Relaxed surfaces of GaCu8 (I4/mmm)

Miller indices refer to the conventional cell with roughly a = 7.7 Å, c = 3.6 Å. A slab's termination, or an adsorbate's site, needn't be the most stable one. Unless it was free, the lattice is the bulk crystal's, which may come from another functional.

A (301) slab (40 Cu and 5 Ga atoms), relaxed in r2SCAN:
45
Lattice="7.6363 0 0 3.8181 6.6478 0 0 0 22.498" pbc="T T F"
Ga 3.818 3.688 6.932
Cu 2.547 1.47 7.129
Cu 5.089 1.47 7.129
Cu 7.636 1.479 7.131
Cu 6.365 3.69 7.13
Cu 8.908 3.69 7.13
Cu 5.101 5.9 7.106
Cu 7.636 5.901 7.137
Cu 10.171 5.9 7.106
Cu 2.554 0.003 9.171
Cu 5.082 0.003 9.171
Cu 1.289 2.225 9.172
Cu 3.818 2.225 9.186
Cu 6.347 2.225 9.172
Cu 2.55 4.422 9.191
Cu 5.086 4.422 9.191
Cu 7.636 4.442 9.163
Ga 3.818 6.636 9.176
Cu 3.818 0.761 11.224
Cu 2.558 2.97 11.249
Cu 5.078 2.97 11.249
Ga 7.636 2.97 11.249
Cu 6.354 5.192 11.242
Cu 8.919 5.192 11.242
Cu 1.283 0.748 11.256
Cu 6.354 0.748 11.256
Cu 3.818 5.179 11.274
Cu 2.55 1.518 13.307
Cu 5.086 1.518 13.307
Cu 7.636 1.498 13.335
Cu 3.818 3.715 13.312
Cu 6.347 3.715 13.326
Cu 8.925 3.715 13.326
Cu 5.082 5.937 13.327
Cu 10.19 5.937 13.327
Ga 7.636 5.951 13.322
Cu 2.535 0.04 15.392
Cu 5.101 0.04 15.392
Cu 7.636 0.039 15.361
Cu 6.365 2.25 15.368
Cu 8.908 2.25 15.368
Cu 5.089 4.47 15.369
Cu 7.636 4.461 15.367
Cu 10.183 4.47 15.369
Ga 3.818 2.252 15.566

A (110) slab (24 Cu and 3 Ga atoms), relaxed in r2SCAN with the first 9 atoms held:
27
Lattice="3.628 0 0 1.814 5.3997 0 0 0 28.5291" pbc="T T F"
Cu 1.814 0 12.474
Cu 3.628 1.81 12.47
Cu 1.814 3.59 12.47
Cu 0 0 14.245
Cu 1.814 1.81 14.25
Cu 3.628 3.59 14.25
Ga 1.814 0 16.059
Cu 3.628 1.815 16.059
Cu 1.814 3.585 16.059
Cu 0 0 7.108
Cu 1.814 1.804 7.117
Cu 3.628 3.596 7.117
Cu 1.814 0 8.814
Cu 3.628 1.807 8.831
Cu 1.814 3.592 8.831
Cu 1.814 1.812 10.649
Cu 3.628 3.588 10.649
Ga 0 0 10.655
Cu 0 0 17.886
Cu 1.814 1.814 17.869
Cu 3.628 3.586 17.869
Cu 1.814 0 19.625
Cu 3.628 1.808 19.653
Cu 1.814 3.591 19.653
Cu 1.814 1.79 21.397
Cu 3.628 3.61 21.397
Ga 0 0 21.499

A (411) slab (56 Cu and 7 Ga atoms), relaxed in r2SCAN with the first 21 atoms held:
63
Lattice="7.6662 0 0 1.2279 8.3646 0 0 0 25.1407" pbc="T T F"
Cu 6.332 6.042 10.904
Cu 1.228 6.05 10.905
Cu 3.79 6.053 10.913
Ga 2.516 3.903 11.466
Cu 5.081 3.911 11.472
Cu 7.616 3.895 11.459
Cu 1.241 1.754 12.019
Cu 3.803 1.756 12.027
Cu 6.366 1.764 12.028
Cu 1.215 8.004 12.562
Cu 3.756 7.993 12.553
Cu 6.319 8.002 12.554
Cu 5.041 5.847 13.109
Cu 2.506 5.863 13.122
Ga 7.606 5.855 13.115
Cu 1.228 3.708 13.676
Cu 3.79 3.716 13.677
Cu 6.332 3.705 13.668
Cu 2.516 1.589 14.204
Cu 5.078 1.591 14.212
Cu 7.619 1.58 14.203
Cu 2.528 4.186 7.224
Cu 5.092 4.194 7.225
Cu 7.647 4.192 7.226
Cu 1.259 2.111 7.685
Cu 3.813 2.116 7.674
Cu 6.378 2.111 7.656
Ga 8.885 8.33 8.004
Cu 2.547 0.01 8.205
Cu 5.097 0.002 8.182
Cu 2.504 6.254 8.664
Cu 5.065 6.255 8.684
Cu 7.617 6.253 8.668
Cu 1.239 4.118 9.292
Cu 3.804 4.15 9.286
Cu 6.366 4.136 9.296
Cu 2.523 1.939 9.841
Ga 5.102 1.953 9.84
Cu 7.655 1.947 9.86
Cu 2.489 8.166 10.374
Cu 5.044 8.156 10.366
Cu 7.618 8.162 10.373
Cu 2.467 7.818 14.741
Ga 5.026 7.825 14.761
Cu 7.596 7.836 14.768
Cu 3.76 5.649 15.297
Cu 6.315 5.641 15.311
Cu 1.214 5.663 15.307
Cu 2.496 3.497 15.834
Cu 5.054 3.493 15.816
Cu 7.604 3.495 15.805
Cu 3.806 1.38 16.484
Cu 6.346 1.392 16.488
Ga 1.251 1.355 16.616
Cu 1.197 7.607 16.915
Cu 3.752 7.602 16.939
Cu 6.314 7.613 16.928
Cu 2.48 5.518 17.443
Cu 5.025 5.537 17.461
Cu 7.599 5.544 17.453
Cu 3.773 3.445 17.908
Cu 1.189 3.477 17.923
Ga 6.31 3.472 18.033

A (211) slab (40 Cu and 5 Ga atoms), relaxed in r2SCAN:
45
Lattice="5.6962 0 0 -1.733 7.4678 0 0 0 25.7537" pbc="T T F"
Cu 1.643 1.706 7.246
Cu 1.083 4.194 7.239
Cu 0.485 6.681 7.24
Ga 3.865 7.454 7.716
Cu 5.088 2.506 7.896
Cu 4.519 4.984 7.918
Cu 3.435 0.797 8.691
Cu 2.845 3.296 8.7
Cu 2.275 5.785 8.701
Cu 1.144 1.577 9.619
Cu 0.559 4.09 9.59
Cu -0.021 6.569 9.614
Ga 4.537 2.366 10.386
Cu 3.954 4.877 10.372
Cu 3.395 7.347 10.383
Cu 2.837 0.669 11.221
Cu 2.249 3.167 11.22
Cu 1.679 5.664 11.207
Cu -0.018 3.963 12.05
Cu -0.596 6.455 12.047
Cu 0.556 1.468 12.073
Cu 3.961 2.253 12.893
Ga 3.386 4.751 12.877
Cu 2.81 7.25 12.861
Cu 2.251 0.567 13.681
Cu 1.671 3.048 13.707
Cu 1.092 5.54 13.704
Cu -0.03 1.366 14.533
Cu -0.605 3.838 14.546
Cu -1.174 6.335 14.534
Cu 3.376 2.155 15.37
Cu 2.817 4.626 15.381
Ga 2.234 7.137 15.368
Cu 1.664 0.458 16.134
Cu 1.096 2.934 16.139
Cu 0.516 5.413 16.163
Cu 5.069 1.238 17.063
Cu 4.496 3.717 17.053
Cu 3.926 6.207 17.054
Cu 2.252 4.519 17.836
Cu 1.684 6.996 17.858
Ga 2.906 2.048 18.037
Cu 1.165 0.329 18.507
Cu 0.59 2.822 18.514
Cu -0.008 5.308 18.515
